Relaxed structures from a DFT study of SiF3 adsorbed on Mo/Si-terminated tetragonal MoSi2(110)

They can include metastable forms and reference structures, such as a clean host or a free molecule. Learned potentials proposed many of the starting structures, and made any amorphous part.

A slab (F3Mo28Si57), relaxed in rev-vdW-DF2 with the first 42 atoms held:
88
Lattice="12.0174 0 0 -6.0044 10.4182 0 0 0 22.5" pbc="T T F"
Si 10.746 0.245 6
Mo 8.155 0.744 6
Si 5.564 1.243 6
Si 3.021 1.733 6
Mo 0.43 2.232 6
Si 9.857 2.732 6
Si 7.314 3.222 6
Mo 4.723 3.721 6
Si 2.132 4.22 6
Si -0.411 4.71 6
Mo -3.002 5.209 6
Si 6.424 5.708 6
Si 3.881 6.198 6
Mo 1.29 6.697 6
Si -1.301 7.197 6
Si -3.844 7.686 6
Mo 5.583 8.186 6
Si 2.992 8.685 6
Si 0.449 9.175 6
Mo -2.142 9.674 6
Si -4.733 10.173 6
Mo 0 0 8.274
Si 9.426 0.499 8.274
Si 6.884 0.989 8.274
Mo 4.293 1.488 8.274
Si 1.702 1.988 8.274
Si -0.841 2.477 8.274
Mo 8.585 2.977 8.274
Si 5.994 3.476 8.274
Si 3.451 3.966 8.274
Mo 0.86 4.465 8.274
Si -1.731 4.964 8.274
Si 7.744 5.454 8.274
Mo 5.153 5.953 8.274
Si 2.562 6.452 8.274
Si 0.019 6.942 8.274
Mo -2.572 7.441 8.274
Si 6.854 7.941 8.274
Si 4.312 8.431 8.274
Mo 1.721 8.93 8.274
Si -0.871 9.429 8.274
Si -3.413 9.919 8.274
Mo 8.155 0.742 10.518
Mo 0.432 2.237 10.527
Mo 4.729 3.719 10.514
Mo 9.009 5.211 10.515
Mo 1.29 6.692 10.527
Mo 5.583 8.187 10.519
Mo -2.142 9.674 10.517
Si 10.746 0.246 10.569
Si 5.564 1.243 10.57
Si 3.021 1.735 10.576
Si 9.856 2.732 10.573
Si 7.315 3.221 10.571
Si 2.147 4.217 10.557
Si -0.426 4.712 10.56
Si 6.423 5.71 10.571
Si 3.882 6.198 10.575
Si -1.302 7.196 10.573
Si -3.843 7.688 10.572
Si 2.992 8.683 10.569
Si 0.448 9.174 10.569
Si -4.732 10.175 10.569
Mo 0.001 0.005 12.722
Mo 4.296 1.492 12.727
Mo 8.587 2.976 12.728
Mo 0.855 4.466 12.735
Mo 5.152 5.953 12.727
Mo -2.573 7.443 12.728
Mo 1.719 8.924 12.722
Si 9.403 0.501 12.823
Si 6.908 0.991 12.821
Si -0.814 2.475 12.837
Si 5.966 3.483 12.825
Si 3.469 3.966 12.826
Si -1.744 4.965 12.831
Si 7.774 5.448 12.827
Si 2.526 6.45 12.848
Si 0.046 6.939 12.839
Si 6.829 7.94 12.824
Si 4.334 8.427 12.822
Si -0.895 9.429 12.821
Si -3.389 9.924 12.821
Si 1.668 2 12.851
Si 0.828 4.51 15.271
F 0.142 5.819 15.944
F 0.04 3.294 15.998
F 2.294 4.463 15.964

A slab (F3Mo28Si57), relaxed in rev-vdW-DF2 with the first 42 atoms held:
88
Lattice="12.0174 0 0 -6.0044 10.4182 0 0 0 22.5" pbc="T T F"
Si 10.746 0.245 6
Mo 8.155 0.744 6
Si 5.564 1.243 6
Si 3.021 1.733 6
Mo 0.43 2.232 6
Si 9.857 2.732 6
Si 7.314 3.222 6
Mo 4.723 3.721 6
Si 2.132 4.22 6
Si -0.411 4.71 6
Mo -3.002 5.209 6
Si 6.424 5.708 6
Si 3.881 6.198 6
Mo 1.29 6.697 6
Si -1.301 7.197 6
Si -3.844 7.686 6
Mo 5.583 8.186 6
Si 2.992 8.685 6
Si 0.449 9.175 6
Mo -2.142 9.674 6
Si -4.733 10.173 6
Mo 0 0 8.274
Si 9.426 0.499 8.274
Si 6.884 0.989 8.274
Mo 4.293 1.488 8.274
Si 1.702 1.988 8.274
Si -0.841 2.477 8.274
Mo 8.585 2.977 8.274
Si 5.994 3.476 8.274
Si 3.451 3.966 8.274
Mo 0.86 4.465 8.274
Si -1.731 4.964 8.274
Si 7.744 5.454 8.274
Mo 5.153 5.953 8.274
Si 2.562 6.452 8.274
Si 0.019 6.942 8.274
Mo -2.572 7.441 8.274
Si 6.854 7.941 8.274
Si 4.312 8.431 8.274
Mo 1.721 8.93 8.274
Si -0.871 9.429 8.274
Si -3.413 9.919 8.274
Mo 8.155 0.745 10.517
Mo 0.43 2.231 10.518
Mo 4.724 3.725 10.527
Mo -2.996 5.207 10.514
Mo 1.284 6.699 10.515
Mo 5.583 8.181 10.527
Mo -2.142 9.676 10.519
Si 10.745 0.244 10.568
Si 5.565 1.245 10.569
Si 3.02 1.734 10.569
Si 9.856 2.731 10.57
Si 7.313 3.223 10.577
Si 2.13 4.22 10.572
Si -0.41 4.709 10.572
Si 6.439 5.706 10.557
Si 3.866 6.201 10.56
Si -1.302 7.198 10.571
Si -3.843 7.686 10.576
Si 2.991 8.684 10.573
Si 0.449 9.176 10.572
Si -4.733 10.171 10.569
Mo 4.293 1.494 12.722
Mo 8.588 2.979 12.727
Mo 0.861 4.463 12.728
Mo 5.146 5.954 12.734
Mo -2.573 7.441 12.727
Mo 1.719 8.931 12.728
Mo 6.011 10.413 12.722
Si 9.401 0.498 12.821
Si 6.908 0.994 12.82
Si 1.677 1.989 12.823
Si -0.818 2.478 12.821
Si 3.477 3.963 12.835
Si -1.759 4.971 12.825
Si 7.761 5.453 12.826
Si 2.548 6.452 12.831
Si 0.049 6.936 12.826
Si 6.817 7.937 12.849
Si 4.337 8.427 12.839
Si -0.897 9.428 12.824
Si -3.391 9.915 12.822
Si 5.96 3.489 12.852
Si 5.103 5.948 15.27
F 4.092 4.882 15.959
F 6.528 5.608 15.967
F 4.67 7.341 15.978

A slab (F3Mo28Si57), relaxed in rev-vdW-DF2 with the first 42 atoms held:
88
Lattice="12.0174 0 0 -6.0044 10.4182 0 0 0 22.5" pbc="T T F"
Si 10.746 0.245 6
Mo 8.155 0.744 6
Si 5.564 1.243 6
Si 3.021 1.733 6
Mo 0.43 2.232 6
Si 9.857 2.732 6
Si 7.314 3.222 6
Mo 4.723 3.721 6
Si 2.132 4.22 6
Si -0.411 4.71 6
Mo -3.002 5.209 6
Si 6.424 5.708 6
Si 3.881 6.198 6
Mo 1.29 6.697 6
Si -1.301 7.197 6
Si -3.844 7.686 6
Mo 5.583 8.186 6
Si 2.992 8.685 6
Si 0.449 9.175 6
Mo -2.142 9.674 6
Si -4.733 10.173 6
Mo 0 0 8.274
Si 9.426 0.499 8.274
Si 6.884 0.989 8.274
Mo 4.293 1.488 8.274
Si 1.702 1.988 8.274
Si -0.841 2.477 8.274
Mo 8.585 2.977 8.274
Si 5.994 3.476 8.274
Si 3.451 3.966 8.274
Mo 0.86 4.465 8.274
Si -1.731 4.964 8.274
Si 7.744 5.454 8.274
Mo 5.153 5.953 8.274
Si 2.562 6.452 8.274
Si 0.019 6.942 8.274
Mo -2.572 7.441 8.274
Si 6.854 7.941 8.274
Si 4.312 8.431 8.274
Mo 1.721 8.93 8.274
Si -0.871 9.429 8.274
Si -3.413 9.919 8.274
Mo 8.155 0.746 10.518
Mo 0.43 2.232 10.517
Mo 4.723 3.719 10.519
Mo -3.002 5.214 10.527
Mo 1.297 6.695 10.515
Mo 5.577 8.188 10.514
Mo -2.144 9.669 10.527
Si 10.746 0.245 10.57
Si 5.565 1.242 10.569
Si 3.02 1.732 10.569
Si 9.858 2.733 10.568
Si 7.314 3.224 10.569
Si 2.132 4.219 10.572
Si -0.41 4.71 10.573
Si 6.424 5.709 10.576
Si 3.883 6.197 10.571
Si -1.286 7.194 10.56
Si -3.859 7.689 10.556
Si 2.991 8.686 10.572
Si 0.45 9.174 10.572
Si -4.733 10.172 10.577
Mo 4.292 1.483 12.722
Mo 8.587 2.982 12.722
Mo 0.861 4.464 12.728
Mo 5.154 5.954 12.727
Mo -2.565 7.44 12.734
Mo 1.719 8.931 12.728
Mo 6.01 10.415 12.727
Si 9.403 0.498 12.821
Si 6.908 0.988 12.822
Si 1.677 1.983 12.82
Si -0.817 2.478 12.821
Si 5.972 3.48 12.822
Si 3.477 3.967 12.824
Si -1.757 4.967 12.838
Si 7.781 5.458 12.849
Si 2.531 6.459 12.826
Si 0.032 6.942 12.83
Si 6.837 7.942 12.826
Si 4.34 8.424 12.825
Si -0.897 9.432 12.835
Si -3.379 9.906 12.852
Si -2.523 7.436 15.27
F -2.043 6.053 15.97
F -3.958 7.724 15.969
F -1.547 8.53 15.966

A slab (F3Mo28Si57), relaxed in rev-vdW-DF2 with the first 42 atoms held:
88
Lattice="12.0174 0 0 -6.0044 10.4182 0 0 0 22.5" pbc="T T F"
Si 10.746 0.245 6
Mo 8.155 0.744 6
Si 5.564 1.243 6
Si 3.021 1.733 6
Mo 0.43 2.232 6
Si 9.857 2.732 6
Si 7.314 3.222 6
Mo 4.723 3.721 6
Si 2.132 4.22 6
Si -0.411 4.71 6
Mo -3.002 5.209 6
Si 6.424 5.708 6
Si 3.881 6.198 6
Mo 1.29 6.697 6
Si -1.301 7.197 6
Si -3.844 7.686 6
Mo 5.583 8.186 6
Si 2.992 8.685 6
Si 0.449 9.175 6
Mo -2.142 9.674 6
Si -4.733 10.173 6
Mo 0 0 8.274
Si 9.426 0.499 8.274
Si 6.884 0.989 8.274
Mo 4.293 1.488 8.274
Si 1.702 1.988 8.274
Si -0.841 2.477 8.274
Mo 8.585 2.977 8.274
Si 5.994 3.476 8.274
Si 3.451 3.966 8.274
Mo 0.86 4.465 8.274
Si -1.731 4.964 8.274
Si 7.744 5.454 8.274
Mo 5.153 5.953 8.274
Si 2.562 6.452 8.274
Si 0.019 6.942 8.274
Mo -2.572 7.441 8.274
Si 6.854 7.941 8.274
Si 4.312 8.431 8.274
Mo 1.721 8.93 8.274
Si -0.871 9.429 8.274
Si -3.413 9.919 8.274
Mo 8.155 0.742 10.518
Mo 0.431 2.238 10.527
Mo 4.729 3.719 10.515
Mo 9.009 5.211 10.513
Mo 1.289 6.693 10.527
Mo 5.583 8.188 10.518
Mo -2.142 9.674 10.517
Si 10.746 0.247 10.569
Si 5.565 1.242 10.571
Si 3.022 1.734 10.574
Si 9.857 2.732 10.576
Si 7.315 3.22 10.571
Si 2.147 4.217 10.559
Si -0.426 4.713 10.557
Si 6.423 5.709 10.572
Si 3.883 6.198 10.573
Si -1.3 7.195 10.576
Si -3.843 7.687 10.57
Si 2.993 8.684 10.569
Si 0.449 9.173 10.569
Si -4.732 10.175 10.569
Mo 0.003 0.006 12.722
Mo 4.295 1.488 12.728
Mo 8.586 2.977 12.727
Mo 0.867 4.465 12.734
Mo 5.152 5.954 12.728
Mo -2.575 7.439 12.727
Mo 1.721 8.924 12.722
Si 9.404 0.503 12.821
Si 6.91 0.99 12.824
Si 1.676 1.991 12.839
Si -0.804 2.482 12.85
Si 5.965 3.482 12.825
Si 3.465 3.965 12.831
Si -1.748 4.965 12.826
Si 7.773 5.447 12.825
Si 2.536 6.456 12.835
Si 6.831 7.94 12.821
Si 4.336 8.43 12.823
Si -0.895 9.425 12.82
Si -3.388 9.92 12.821
Si 0.053 6.929 12.851
Si 0.908 4.473 15.269
F 1.374 3.091 15.98
F -0.526 4.778 15.964
F 1.892 5.564 15.96
